Relaxed point defects in Ba2YBiO6 (C2/m)

Each is one defect in a periodic cell, named by the atoms that it adds and removes. Nearby atoms may have rearranged, and its site needn't be the most stable one. Unless it was free, the lattice is the bulk crystal's, which may come from another functional.

One interstitial Bi atom (Ba12Bi7O36Y6, charge +3), loosely relaxed in r2SCAN:
61
Lattice="10.5083 0 -0.0002 5.2541 -9.1033 -0.0001 -3.4422 0 -9.9501" pbc="T T T"
Ba 9.338 -3.893 -9.491
O 3.738 -3.293 -8.86
O 8.925 -6.349 -8.829
Ba 8.803 -9.069 -8.71
O 6.026 -7.61 -8.744
Ba 3.476 -6.131 -8.728
O 1.071 -4.719 -8.716
O 0.875 -1.539 -8.554
O -1.766 -0.113 -8.563
O 11.54 -7.585 -8.498
O 6.565 -4.266 -8.515
O 6.094 -1.393 -8.463
Bi 8.098 -2.081 -7.715
Bi 5.297 -9.047 -7.442
Bi 10.536 -6.086 -7.444
Bi 5.169 -3.049 -7.426
O 9.46 -4.425 -6.578
O 4.27 -7.603 -6.352
O 4.059 -1.642 -6.396
O 6.896 -8.912 -6.161
O 9.658 -7.499 -6.173
Ba 7.051 -6.095 -6.213
O 4.631 -4.605 -6.218
Ba 1.665 -3.059 -6.226
O 1.606 -5.9 -6.081
O -0.988 -1.348 -6.135
Ba 12.145 -8.762 -5.996
O 6.836 -2.54 -6.043
Y 3.543 -6.049 -4.986
Y 3.48 -0.018 -4.961
Y 8.757 -3.071 -4.82
O 7.758 -4.661 -3.828
O 10.618 -3.24 -3.834
O 2.388 -1.453 -3.755
O 5.343 -0.23 -3.763
Ba -0.011 0 -3.754
O 13.038 -7.592 -3.681
O 5.329 -6.346 -3.717
Ba 10.49 -6.107 -3.664
O 2.83 -4.414 -3.736
Ba 5.255 -3.047 -3.687
O 8.052 -7.57 -3.535
O 8.068 -1.505 -3.468
Bi 1.765 -3.034 -2.598
Bi 7.017 -6.094 -2.486
Bi 6.987 -0.026 -2.454
Ba 3.626 -6.241 -1.483
O 11.495 -4.718 -1.504
O 3.573 -2.855 -1.454
O 11.15 -7.699 -1.371
O 5.987 -4.602 -1.442
Ba 3.488 -0.062 -1.279
O 13.901 -8.913 -1.178
O 6.235 -7.581 -1.202
O 8.633 -5.806 -1.184
Ba 8.787 -3.04 -1.211
O 0.784 -1.724 -1.224
O 6.267 -1.468 -1.152
Y 15.712 -9.073 -0.039
Y 10.435 -6.124 -0.035
Y 5.347 -3.032 -0.034

One interstitial Bi atom (Ba12Bi7O36Y6, charge +4, atomic moments summing to 0.9 μB), loosely relaxed in r2SCAN:
61
Lattice="10.5083 0 -0.0002 5.2541 -9.1033 -0.0001 -3.4422 0 -9.9501" pbc="T T T"
Bi 9.266 -4.313 -9.49
O 9.045 -6.373 -8.992
O 0.81 -4.816 -8.98
O 3.748 -8.966 -8.862
O 3.687 -3.374 -8.793
Ba 3.515 -6.173 -8.723
O 6.7 -4.31 -8.667
O 5.896 -1.434 -8.66
Ba 3.521 -0.039 -8.714
O 6.183 -7.5 -8.527
O 0.996 -1.491 -8.547
O 11.626 -7.631 -8.429
Ba 8.288 -2.078 -8.002
Bi 5.341 -9.032 -7.415
Bi 10.596 -6.159 -7.419
Bi 5.23 -3.029 -7.441
O 9.455 -4.458 -6.804
O 4.628 -4.673 -6.367
O 4.088 -1.658 -6.359
O 4.188 -7.676 -6.323
O 9.68 -7.501 -6.162
Ba 7.039 -6.055 -6.203
O 1.646 -5.763 -6.152
Ba 1.699 -2.989 -6.208
O 6.931 -8.879 -6.111
O -0.726 -1.408 -6.074
Ba 12.193 -8.934 -5.975
O 6.816 -2.707 -6.038
Y 3.542 -6.045 -5.035
Y 8.764 -3.041 -4.897
Y 3.495 -0.032 -4.944
Ba 5.263 -9.079 -3.786
O 5.375 -6.287 -3.827
O 7.861 -4.666 -3.829
O 10.594 -3.365 -3.761
Ba 5.323 -3.048 -3.765
O 5.378 -0.238 -3.812
O 13.021 -7.583 -3.713
Ba 10.507 -6.162 -3.671
O 2.878 -4.393 -3.683
O 2.507 -1.483 -3.607
O 8.09 -7.573 -3.526
O 8.078 -1.49 -3.536
Bi 1.73 -3.069 -2.557
Bi 7.028 -6.084 -2.532
Bi 6.981 -0.034 -2.483
Ba 3.712 -6.262 -1.61
O 5.995 -4.573 -1.493
O 11.077 -7.77 -1.393
O 11.698 -4.838 -1.373
O 6.148 -7.575 -1.312
Ba 3.424 -0.087 -1.259
O 13.87 -8.926 -1.192
O 8.605 -5.842 -1.172
Ba 8.722 -3.039 -1.207
O 0.731 -1.781 -1.216
O 6.189 -1.53 -1.25
O 3.322 -3.103 -1.084
Y 15.7 -9.066 -0.069
Y 10.367 -6.222 -0.066
Y 5.335 -3.047 -0.012

O in place of one Ba atom (Ba11Bi6O37Y6, charge -2), loosely relaxed in r2SCAN:
60
Lattice="10.5083 0 -0.0002 5.2541 -9.1033 -0.0001 -3.4422 0 -9.9501" pbc="T T T"
Y -3.393 -0.009 -9.855
O 9.056 -5.96 -9.011
O -1.39 -0.074 -8.979
O 3.773 -3.18 -8.926
O 6.374 -7.687 -8.673
O 11.604 -7.398 -8.717
Ba 3.564 -6.058 -8.699
Ba 8.823 -3.059 -8.704
O 6.301 -1.722 -8.743
Ba 3.557 -0.029 -8.693
O 1.018 -4.521 -8.566
O 1.158 -1.472 -8.583
O 6.297 -4.606 -8.542
Bi 10.538 -6.067 -7.492
Bi 5.308 -3.056 -7.47
Bi 0.076 -0.008 -7.49
O 9.271 -7.477 -6.623
O 4.445 -7.51 -6.476
O 4.164 -1.62 -6.473
O 9.49 -4.576 -6.392
O -0.785 -1.573 -6.41
Ba 7.004 -6.065 -6.27
O 4.271 -4.534 -6.34
Ba 1.776 -3.042 -6.259
O 6.873 -9.067 -6.056
O 1.542 -5.897 -6.04
O 6.81 -3.163 -6.022
Y 8.888 -9.074 -5.103
Y 3.471 -6.181 -5.028
Y 8.751 -2.956 -5.025
O 10.966 -8.418 -4.76
O 10.736 -3.073 -3.951
O 5.482 -6.105 -3.946
Ba 5.251 -3.154 -3.776
Ba 0.1 -0.02 -3.755
Ba 10.515 -5.952 -3.75
O 2.79 -1.561 -3.657
O 5.443 -0.36 -3.699
O 8.117 -7.56 -3.608
O 2.801 -4.558 -3.574
O 8.017 -4.564 -3.609
O 13.492 -7.635 -3.442
O 8.214 -1.507 -3.441
Bi 7.043 -6.088 -2.526
Bi 1.78 -3.022 -2.526
Bi 7.171 -0.009 -2.447
O 11.271 -7.608 -1.515
O 0.763 -1.513 -1.452
O 6.076 -7.598 -1.415
O 5.975 -4.622 -1.431
O 11.254 -4.466 -1.391
O 6.106 -1.477 -1.355
Ba 3.555 -0.014 -1.306
Ba 3.58 -6.088 -1.247
Ba 8.82 -3.043 -1.232
O 8.578 -6.028 -1.087
O 3.332 -2.973 -1.095
O 13.847 -9.057 -0.935
Y 10.544 -6.083 -0.035
Y 5.28 -3.04 -0.019

O in place of one Ba atom (Ba11Bi6O37Y6, charge -4), loosely relaxed in r2SCAN:
60
Lattice="10.5083 0 -0.0002 5.2541 -9.1033 -0.0001 -3.4422 0 -9.9501" pbc="T T T"
Y 12.304 -9.098 -9.879
Y 7.038 -6.082 -9.94
Y 1.819 -3.028 -9.939
O 3.793 -8.789 -9.304
O 3.804 -3.137 -8.954
O 9.011 -5.982 -8.909
O 6.551 -7.685 -8.651
Ba 3.497 -6.06 -8.667
Ba 8.784 -3.106 -8.738
O 6.343 -1.743 -8.692
Ba 3.512 -0.027 -8.664
O 11.491 -7.465 -8.646
O 1.038 -4.581 -8.575
O 6.257 -4.624 -8.462
O 1.228 -1.585 -8.522
Bi 5.223 -9.022 -7.516
Bi 10.534 -6.051 -7.445
Bi 5.276 -3.053 -7.428
O 8.608 -1.51 -6.595
O 4.455 -7.173 -6.496
O 4.2 -1.521 -6.477
O 9.477 -4.511 -6.439
O 9.464 -7.436 -6.317
O 4.037 -4.351 -6.319
Ba 6.988 -6.152 -6.25
Ba 1.724 -2.976 -6.238
O 1.501 -5.874 -5.976
O 6.919 -8.947 -5.917
O 6.62 -3.364 -5.855
O -0.593 -1.549 -5.825
Y 8.839 -9.098 -5.015
Y 3.472 -6.074 -5.007
Y 8.626 -3.048 -4.967
O 5.474 -6.021 -3.955
O 10.68 -3.258 -3.857
O 5.404 -0.07 -3.78
Ba 5.285 -9.056 -3.743
Ba 10.503 -6.067 -3.735
Ba 5.185 -3.045 -3.677
O 2.745 -1.609 -3.661
O 8.058 -7.593 -3.488
O 13.367 -7.629 -3.541
O 8.085 -4.668 -3.531
O 2.798 -4.563 -3.445
O 8.05 -1.602 -3.395
Bi 6.976 -6.09 -2.479
Bi 1.725 -3.032 -2.487
Bi 7.03 -0.004 -2.505
O 5.796 -7.509 -1.488
O 11.29 -7.518 -1.482
O 0.685 -1.494 -1.488
O 5.955 -4.573 -1.448
O 11.247 -4.43 -1.265
O 6.013 -1.444 -1.328
Ba 3.581 -0.002 -1.303
Ba 3.475 -6.103 -1.232
Ba 8.776 -3.033 -1.223
O 3.283 -2.922 -1.057
O 13.76 -9.072 -1.005
O 8.497 -6.072 -1.006

O in place of one Ba atom (Ba11Bi6O37Y6, charge -1, atomic moments summing to 0.8 μB), loosely relaxed in r2SCAN:
60
Lattice="10.5083 0 -0.0002 5.2541 -9.1033 -0.0001 -3.4422 0 -9.9501" pbc="T T T"
Y 7.102 -0.003 -9.838
O 9.038 -6.034 -8.974
O -1.402 -0.025 -8.98
O 3.776 -3.106 -8.936
O 11.585 -7.429 -8.663
Ba 3.557 -6.062 -8.688
Ba 8.817 -3.037 -8.695
O 6.308 -1.691 -8.699
O 6.38 -7.666 -8.616
O 6.305 -4.578 -8.556
O 1.036 -4.535 -8.576
O 1.136 -1.458 -8.585
Ba 3.568 -0.004 -8.623
Bi 10.547 -6.057 -7.479
Bi 5.305 -3.042 -7.466
Bi 0.054 -0.002 -7.482
O 9.311 -7.422 -6.467
O 4.425 -7.536 -6.436
O 4.265 -4.534 -6.36
O 9.506 -4.544 -6.408
O -0.824 -1.55 -6.405
O 4.147 -1.621 -6.443
Ba 7.002 -6.031 -6.269
Ba 1.766 -3.056 -6.274
O 6.853 -9.089 -6.035
O 1.543 -5.907 -6.022
O 6.804 -3.144 -6.009
O 11.193 -8.663 -5.115
Y 3.532 -0.001 -5.108
Y 3.482 -6.172 -5.028
Y 8.749 -2.942 -5.022
O 10.75 -3.068 -3.952
O 5.646 -0.295 -4.032
O 5.496 -6.109 -3.944
Ba 10.509 -5.931 -3.763
Ba 5.242 -3.183 -3.764
Ba 0.075 -0.009 -3.739
O 8.161 -7.576 -3.583
O 8.04 -4.583 -3.613
O 2.809 -4.539 -3.585
O 2.833 -1.539 -3.618
O 13.428 -7.609 -3.425
O 8.221 -1.497 -3.41
Bi 7.051 -6.092 -2.513
Bi 1.784 -3.023 -2.514
Bi 7.193 -0.008 -2.383
O 11.177 -7.648 -1.568
O 5.986 -1.474 -1.495
O 6.05 -7.59 -1.42
O 5.997 -4.606 -1.426
O 11.267 -4.508 -1.413
O 0.763 -1.527 -1.433
Ba 3.506 -0.011 -1.26
Ba 3.586 -6.037 -1.232
Ba 8.836 -3.083 -1.233
O 8.575 -6.05 -1.069
O 3.327 -3.014 -1.083
O 13.81 -9.066 -0.867
Y 10.53 -6.09 -0.026
Y 5.278 -3.023 -0.017

O in place of one Ba atom (Ba11Bi6O37Y6, charge -3, atomic moments summing to 1 μB), loosely relaxed in r2SCAN:
60
Lattice="10.5083 0 -0.0002 5.2541 -9.1033 -0.0001 -3.4422 0 -9.9501" pbc="T T T"
Y -3.4 -0.004 -9.874
O 9.059 -5.956 -9.006
O -1.385 -0.048 -8.998
O 3.78 -3.183 -8.927
Ba 3.547 -0.034 -8.764
O 11.629 -7.391 -8.709
Ba 3.567 -6.049 -8.701
Ba 8.83 -3.054 -8.713
O 6.334 -1.718 -8.727
O 6.382 -7.672 -8.65
O 1.149 -1.471 -8.586
O 6.308 -4.59 -8.516
O 1.036 -4.527 -8.532
Bi 10.548 -6.076 -7.487
Bi 5.309 -3.039 -7.469
Bi 0.065 -0.006 -7.499
O 9.286 -7.498 -6.635
O 4.443 -7.498 -6.488
O 4.148 -1.593 -6.516
O 9.476 -4.602 -6.404
O 4.251 -4.503 -6.355
O -0.798 -1.59 -6.443
Ba 7.015 -6.067 -6.287
Ba 1.778 -3.031 -6.264
O 6.848 -9.075 -6.057
O 1.53 -5.926 -6.007
O 6.795 -3.163 -6.001
Y 8.878 -9.074 -5.124
Y 3.495 -6.156 -5.03
Y 8.76 -2.973 -5.035
O 10.964 -8.477 -4.613
O 5.54 -6.025 -3.995
O 10.757 -3.131 -3.981
Ba 10.52 -5.965 -3.72
Ba 5.262 -3.152 -3.743
O 2.725 -1.569 -3.688
O 5.217 -0.477 -3.673
Ba 0.093 -0.02 -3.747
O 8.116 -7.547 -3.622
O 2.816 -4.552 -3.561
O 8.051 -4.561 -3.579
O 8.316 -1.561 -3.474
O 13.669 -7.549 -3.436
Bi 12.424 -9.09 -2.52
Bi 7.048 -6.085 -2.528
Bi 1.774 -3.024 -2.53
O 11.197 -7.541 -1.489
O 0.752 -1.522 -1.454
O 6.07 -7.599 -1.442
O 5.958 -4.647 -1.418
O 11.238 -4.446 -1.383
O 6.113 -1.54 -1.312
Ba 3.604 -0.017 -1.329
Ba 3.573 -6.109 -1.247
Ba 8.785 -2.993 -1.242
O 8.551 -6.019 -1.059
O 3.322 -2.982 -1.093
O 13.865 -9.06 -0.915
Y 10.532 -6.067 -0.029
Y 5.278 -3.043 -0.016

O in place of one Ba atom (Ba11Bi6O37Y6, charge +1, atomic moments summing to 0.9 μB), loosely relaxed in r2SCAN:
60
Lattice="10.5083 0 -0.0002 5.2541 -9.1033 -0.0001 -3.4422 0 -9.9501" pbc="T T T"
Y 1.789 -3.033 -9.923
Y 7.08 -0.026 -9.866
O -1.439 -0.022 -8.902
Ba 8.935 -9.005 -8.767
O 8.951 -6.054 -8.829
O 3.642 -3.331 -8.794
Ba 8.848 -3.105 -8.831
O 6.158 -1.749 -8.849
O 6.483 -7.754 -8.703
Ba 3.413 -6.133 -8.743
O 0.965 -4.662 -8.716
O 11.417 -7.547 -8.646
O 6.391 -4.546 -8.357
O 0.839 -1.686 -8.349
Bi 5.361 -9.005 -7.544
Bi 5.211 -3.026 -7.53
Bi 10.541 -6.054 -7.447
O 4.528 -7.399 -6.524
O 4.191 -1.526 -6.524
O 7.699 -1.134 -6.516
O 9.56 -4.401 -6.444
O 9.466 -7.382 -6.219
Ba 7.027 -6.14 -6.178
Ba 1.863 -3.072 -6.19
O 7.094 -2.324 -6.159
O 9.033 -1.241 -6.22
O 1.672 -5.832 -6.149
O 4.648 -4.342 -6.012
O 1.454 -0.127 -5.971
Y 3.527 -6.147 -4.989
Y 3.584 -0.025 -5.008
Y 8.858 -3.169 -4.792
O 10.739 -2.949 -3.921
O 5.393 -6.172 -3.789
O 7.972 -4.755 -3.759
Ba 10.621 -6.207 -3.747
O 2.825 -1.666 -3.706
O 5.315 -0.076 -3.679
Ba 5.268 -9.072 -3.588
O 13.295 -7.691 -3.64
O 2.669 -4.62 -3.569
Ba 5.237 -3.027 -3.615
O 7.936 -7.67 -3.537
O 7.93 -1.701 -3.427
Bi 7.006 -6.106 -2.462
Bi 1.785 -3.034 -2.504
Bi 7.034 -0.028 -2.495
O 11.404 -7.507 -1.431
O 6.097 -4.495 -1.44
O 0.882 -1.476 -1.416
O 11.229 -4.405 -1.315
Ba 3.539 -0.01 -1.314
O 13.926 -9.09 -1.162
O 6.027 -7.497 -1.231
Ba 3.522 -6.104 -1.25
Ba 8.732 -3.052 -1.194
O 3.392 -3.029 -1.16
O 8.596 -6.031 -1.092
O 6.069 -1.349 -1.131
Y 10.522 -6.052 -0.009

O in place of one Y atom (Ba12Bi6O37Y5, charge +1, atomic moments summing to 1.7 μB), loosely relaxed in r2SCAN:
60
Lattice="10.5083 0 -0.0002 5.2541 -9.1033 -0.0001 -3.4422 0 -9.9501" pbc="T T T"
Y 1.841 -3.02 -9.942
O 7.335 -0.271 -9.364
O -1.844 -0.164 -9.05
O 3.862 -2.783 -8.96
Ba 8.969 -9.016 -8.783
Ba 3.387 -6.25 -8.822
O 8.931 -6.006 -8.829
Ba 8.891 -3.103 -8.786
O 6.345 -4.328 -8.663
O 6.744 -1.307 -8.713
O 6.119 -7.622 -8.586
O 0.916 -1.428 -8.618
O 11.439 -7.496 -8.527
O 1.096 -4.541 -8.504
Bi 10.522 -6.043 -7.418
Bi 5.21 -3.126 -7.421
Bi 0.094 -0.008 -7.341
O 4.128 -7.662 -6.501
O 4.148 -4.57 -6.469
O -1.06 -1.483 -6.467
O 4.405 -1.454 -6.481
O 9.554 -4.531 -6.362
O 9.442 -7.497 -6.329
Ba 12.249 -9.058 -6.199
Ba 7.107 -6.057 -6.214
Ba 1.743 -3.08 -6.164
O 6.791 -3.056 -6.077
O 1.548 -6.097 -5.973
O 1.544 -0.011 -5.924
Y 8.786 -9.098 -4.966
Y 3.53 -6.121 -4.976
Y 8.774 -3 -4.987
O 5.496 -6.046 -3.977
O 10.723 -9.045 -3.916
O 10.718 -3.022 -3.93
Ba 10.51 -6.069 -3.696
O 2.785 -4.539 -3.661
O 8.043 -7.565 -3.574
O 13.311 -7.63 -3.562
O 8.028 -4.58 -3.635
Ba 5.287 -3.055 -3.637
O 2.872 -1.623 -3.635
O 7.976 -1.487 -3.625
Ba 0.023 -0.021 -3.402
Bi 12.245 -9.102 -2.495
Bi 7.032 -6.042 -2.512
Bi 1.821 -3.095 -2.522
O 6.049 -7.466 -1.365
O 6.046 -4.559 -1.366
O 11.295 -4.578 -1.423
O 0.874 -1.648 -1.43
O 5.948 -1.47 -1.412
O 11.261 -7.635 -1.334
Ba 8.897 -2.926 -1.262
Ba 3.418 -0.011 -1.269
Ba 3.59 -6.205 -1.171
O 8.583 -6.045 -1.094
O 3.4 -3.135 -1.115
O 8.559 -0.096 -1.126
Y 10.479 -6.061 -0.011

O in place of one Y atom (Ba12Bi6O37Y5, charge -1), loosely relaxed in r2SCAN:
60
Lattice="10.5083 0 -0.0002 5.2541 -9.1033 -0.0001 -3.4422 0 -9.9501" pbc="T T T"
O 6.187 -0.026 -9.057
O 9.144 -6.253 -9.028
O 3.895 -2.823 -9.035
O 3.949 -9.1 -8.903
Ba 8.73 -9.099 -8.827
Ba 3.511 -6.401 -8.837
Ba 8.787 -2.719 -8.837
O 1.209 -4.854 -8.678
O 6.447 -4.284 -8.649
O 6.413 -7.55 -8.462
O 1.128 -1.584 -8.461
O 11.759 -7.892 -8.305
O 6.544 -1.25 -8.342
Bi 10.503 -6.075 -7.464
Bi 5.246 -3.022 -7.467
Bi 0.098 -0.003 -7.427
O 4.218 -4.544 -6.509
O 9.532 -4.503 -6.533
O 4.313 -7.598 -6.367
O 9.406 -7.482 -6.382
O 4.206 -1.55 -6.42
O -0.99 -1.476 -6.362
Ba 7.013 -6.05 -6.208
Ba 1.761 -3.027 -6.195
O 1.536 -6.141 -6.055
O 6.781 -3.016 -6.044
Ba 7.198 -0.005 -6.033
O 1.53 -0.043 -5.929
Y 8.759 -9.099 -4.997
Y 3.543 -6.072 -5.019
Y 8.798 -3.034 -5.02
O 10.706 -9.063 -3.954
O 5.475 -5.958 -3.955
O 10.724 -3.039 -3.948
Ba 10.528 -6.1 -3.684
O 8.12 -4.645 -3.67
O 2.767 -4.528 -3.654
Ba 5.269 -3.013 -3.678
O 8.023 -7.565 -3.595
O 13.254 -7.627 -3.65
O 2.852 -1.605 -3.621
O 7.918 -1.543 -3.638
Ba 5.248 -9.102 -3.414
Bi 7.054 -6.027 -2.511
Bi 1.797 -3.07 -2.507
Bi 6.945 -0.005 -2.494
O 11.269 -4.582 -1.471
O 6.132 -4.446 -1.482
O 11.179 -7.603 -1.414
O 6.025 -7.415 -1.404
O 0.857 -1.626 -1.401
O 5.837 -1.438 -1.395
Ba 8.613 -9.102 -1.276
Ba 3.597 -6.178 -1.309
Ba 8.877 -2.921 -1.3
O 8.499 -0.041 -1.206
O 8.609 -6.057 -1.062
O 3.361 -3.164 -1.07
Y 10.533 -6.029 -0.003
Y 5.287 -3.077 -0.006

O in place of one Y atom (Ba12Bi6O37Y5, charge -3), loosely relaxed in r2SCAN:
60
Lattice="10.5083 0 -0.0002 5.2541 -9.1033 -0.0001 -3.4422 0 -9.9501" pbc="T T T"
Y 7.087 -6.063 -9.947
Y 1.846 -3.01 -9.934
O 6.48 -1.417 -9.439
O 9.073 -6.075 -9.002
O 3.892 -2.899 -9.02
O 3.914 -9.068 -8.879
Ba 8.659 -2.701 -8.885
Ba 3.417 -6.37 -8.833
Ba 3.963 -0.017 -8.833
O 1.177 -4.602 -8.557
O 6.404 -4.439 -8.563
O 6.453 -7.584 -8.462
O 11.523 -7.537 -8.476
O 1.178 -1.505 -8.466
O 6.263 -1.399 -8.019
Bi 10.538 -6.037 -7.487
Bi 5.372 -9.095 -7.441
Bi 5.211 -3.153 -7.4
O 4.076 -4.64 -6.565
O 4.282 -7.592 -6.389
O 9.457 -7.528 -6.389
O 9.489 -4.561 -6.446
O -1.032 -1.48 -6.413
Ba 1.728 -3.055 -6.257
O 4.128 -1.7 -6.297
Ba 12.405 -8.928 -6.217
Ba 7.076 -6.092 -6.239
O 1.517 -6.031 -5.958
O 6.704 -3.26 -5.896
O 1.472 -0.016 -5.859
Y 3.543 -6.065 -4.994
Y 8.758 -3.016 -5.033
Y 3.504 -0.019 -5.014
O 10.745 -9.099 -4.03
O 5.506 -6.002 -3.979
O 10.746 -3.098 -3.999
O 13.221 -7.589 -3.684
Ba 10.505 -6.061 -3.712
Ba 5.261 -2.996 -3.652
O 8.091 -7.533 -3.597
O 8.117 -4.601 -3.602
O 2.867 -4.507 -3.587
O 2.881 -1.568 -3.581
O 7.987 -1.488 -3.647
Ba 5.227 -9.084 -3.451
Bi 12.206 -9.072 -2.541
Bi 7.055 -6.028 -2.51
Bi 1.806 -3.06 -2.527
O 11.123 -7.597 -1.486
O 11.255 -4.545 -1.455
O 0.853 -1.575 -1.53
O 6.059 -7.459 -1.434
O 6.026 -4.514 -1.444
O 5.93 -1.456 -1.445
Ba 8.6 -9.096 -1.254
O 13.784 -8.974 -1.274
Ba 8.847 -2.939 -1.318
Ba 3.627 -6.196 -1.212
O 8.571 -6.027 -1.031
O 3.339 -3.041 -1.041

O in place of one Y atom (Ba12Bi6O37Y5, charge -5), loosely relaxed in r2SCAN:
60
Lattice="10.5083 0 -0.0002 5.2541 -9.1033 -0.0001 -3.4422 0 -9.9501" pbc="T T T"
O 6.861 -0.374 -9.614
O 3.786 -3.112 -9.187
O 9.077 -6.146 -9.049
Ba 3.408 -6.291 -8.754
Ba 8.668 -2.783 -8.796
O -1.311 -0.001 -8.813
Ba 9.054 -9.097 -8.739
O 6.316 -1.377 -8.683
O 6.585 -4.542 -8.582
O 11.507 -7.521 -8.451
O 1.153 -4.559 -8.509
O 1.251 -1.487 -8.454
O 6.503 -7.608 -8.429
Bi 10.514 -6.03 -7.459
Bi 5.243 -3.09 -7.472
Bi 5.397 -9.102 -7.393
O 4.121 -4.649 -6.482
O 9.45 -4.54 -6.453
Ba 7.112 -0.017 -6.484
O 4.199 -7.633 -6.399
O -1.004 -1.519 -6.405
O 3.955 -1.482 -6.413
O 9.361 -7.476 -6.348
Ba 7.038 -5.994 -6.285
Ba 1.814 -3.076 -6.273
O 1.514 -6.052 -5.902
O 6.844 -3.141 -5.785
O 6.664 -9.042 -5.748
Y 8.747 -9.09 -4.972
Y 3.539 -6.112 -4.987
Y 8.807 -3.016 -4.959
O 5.588 -0.026 -4.185
O 5.56 -6.058 -4.016
O 10.832 -3.113 -4.04
Ba 10.514 -6.084 -3.72
Ba 5.265 -3.052 -3.733
O 13.301 -7.594 -3.556
O 2.924 -4.537 -3.565
O 8.151 -7.523 -3.498
O 8.169 -4.567 -3.458
O 2.907 -1.555 -3.529
O 8.114 -1.499 -3.546
Ba -0.035 -0.014 -3.414
Bi 6.91 -0.015 -2.561
Bi 7.045 -6.035 -2.473
Bi 1.819 -3.11 -2.513
O 5.771 -1.512 -1.563
O 10.999 -7.665 -1.542
O 5.852 -4.594 -1.502
O 11.208 -4.63 -1.527
O 0.83 -1.662 -1.462
O 6.043 -7.509 -1.442
O 13.635 -9.098 -1.153
Ba 3.628 -6.292 -1.177
Ba 8.926 -2.83 -1.17
Ba 3.275 -0.011 -1.196
O 3.252 -3.125 -0.952
O 8.484 -6.055 -0.919
Y 10.518 -6.094 -0.019
Y 5.251 -3.032 -0.021

O in place of one Y atom (Ba12Bi6O37Y5, charge -2, atomic moments summing to 0.9 μB), loosely relaxed in r2SCAN:
60
Lattice="10.5083 0 -0.0002 5.2541 -9.1033 -0.0001 -3.4422 0 -9.9501" pbc="T T T"
Y 1.856 -3.025 -9.945
O 6.501 -1.21 -9.566
O 9.039 -6.018 -8.963
O 3.912 -2.836 -9.049
O -1.365 -0.014 -8.857
Ba 8.971 -9.032 -8.785
Ba 3.386 -6.415 -8.842
Ba 8.823 -2.868 -8.8
O 6.421 -4.355 -8.627
O 6.435 -7.58 -8.463
O 11.475 -7.55 -8.466
O 1.158 -4.583 -8.536
O 1.181 -1.503 -8.474
O 6.357 -1.355 -8.21
Bi 10.532 -6.037 -7.464
Bi 5.357 -9.101 -7.432
Bi 5.211 -3.129 -7.447
O 4.13 -4.6 -6.524
O 9.501 -4.523 -6.46
O 4.271 -7.598 -6.388
O 9.418 -7.485 -6.355
O 4.217 -1.585 -6.415
O -1.004 -1.492 -6.392
Ba 12.396 -8.962 -6.207
Ba 7.064 -6.07 -6.242
Ba 1.739 -3.037 -6.219
O 6.745 -3.098 -6.005
O 1.521 -6.047 -5.949
O 1.499 -0.018 -5.886
Y 3.536 -6.083 -4.981
Y 8.774 -3.014 -5.015
Y 3.514 -0.008 -4.994
O 10.76 -9.077 -4.021
O 5.51 -6.009 -3.989
O 10.738 -3.092 -3.967
Ba 10.509 -6.089 -3.701
Ba 5.27 -3.023 -3.669
O 8.08 -7.559 -3.574
O 13.274 -7.624 -3.624
O 8.082 -4.621 -3.641
O 2.864 -4.523 -3.586
O 2.872 -1.607 -3.616
O 7.984 -1.515 -3.61
Ba -0.018 -0.007 -3.449
Bi 12.21 -9.099 -2.511
Bi 7.038 -6.048 -2.507
Bi 1.812 -3.084 -2.515
O 11.254 -4.571 -1.466
O 0.866 -1.604 -1.482
O 5.87 -1.466 -1.467
O 11.154 -7.614 -1.438
O 6.046 -7.477 -1.424
O 6.038 -4.518 -1.444
Ba 8.844 -3.004 -1.357
O 13.747 -9.052 -1.167
Ba 3.61 -6.247 -1.191
Ba 3.32 -0.03 -1.236
O 8.566 -6.022 -1.041
O 3.338 -3.08 -1.029
Y 10.512 -6.058 -0.004

O in place of one Y atom (Ba12Bi6O37Y5, charge -4, atomic moments summing to 1 μB), loosely relaxed in r2SCAN:
60
Lattice="10.5083 0 -0.0002 5.2541 -9.1033 -0.0001 -3.4422 0 -9.9501" pbc="T T T"
O 3.815 -2.934 -9.087
O 9.025 -5.944 -8.951
O 6.113 -0.848 -9.029
Ba 8.881 -9.075 -8.788
O 3.806 -9.027 -8.804
Ba 3.497 -6.181 -8.794
Ba 9.047 -3.057 -8.753
O 6.485 -7.723 -8.575
O 11.554 -7.345 -8.607
O 6.805 -2.023 -8.554
O 1.091 -4.457 -8.489
O 1.069 -1.534 -8.511
O 6.136 -4.867 -8.417
Bi 5.332 -9.087 -7.453
Bi 10.548 -6.006 -7.463
Bi 5.228 -3.161 -7.404
Ba 7.057 -0.017 -6.711
O 4.22 -1.385 -6.539
O 4.344 -7.515 -6.425
O 9.431 -7.489 -6.439
O 9.517 -4.54 -6.386
O 3.945 -4.463 -6.3
O -0.989 -1.465 -6.341
Ba 7.068 -6.092 -6.247
Ba 1.776 -2.955 -6.233
O 6.774 -9.101 -5.932
O 1.504 -6.106 -5.944
O 6.793 -3.228 -5.819
Y 8.826 -9.096 -5.017
Y 3.499 -6.103 -4.971
Y 8.762 -3.005 -4.942
O 5.592 -0.004 -4.157
O 5.525 -6.002 -4.006
O 10.785 -3.107 -3.979
Ba 10.516 -6.02 -3.704
Ba 5.265 -3.087 -3.672
O 2.919 -1.697 -3.743
Ba 5.233 -9.07 -3.588
O 13.366 -7.664 -3.621
O 8.099 -7.55 -3.612
O 8.153 -4.612 -3.527
O 8.071 -1.541 -3.491
O 2.76 -4.667 -3.438
Bi 12.203 -9.084 -2.581
Bi 7.053 -6.049 -2.506
Bi 1.811 -3.06 -2.51
O 11.169 -7.532 -1.56
O 0.94 -1.455 -1.589
O 6.05 -7.531 -1.509
O 5.814 -1.411 -1.501
O 5.952 -4.601 -1.427
O 11.169 -4.397 -1.319
Ba 8.487 -9.09 -1.182
O 13.659 -9.011 -1.159
Ba 3.652 -6.328 -1.175
O 3.352 -3.038 -1.075
Ba 9.027 -2.583 -1.086
O 8.538 -6.172 -1.02
Y 10.491 -6.062 -0.02
Y 5.316 -3.007 -0.047
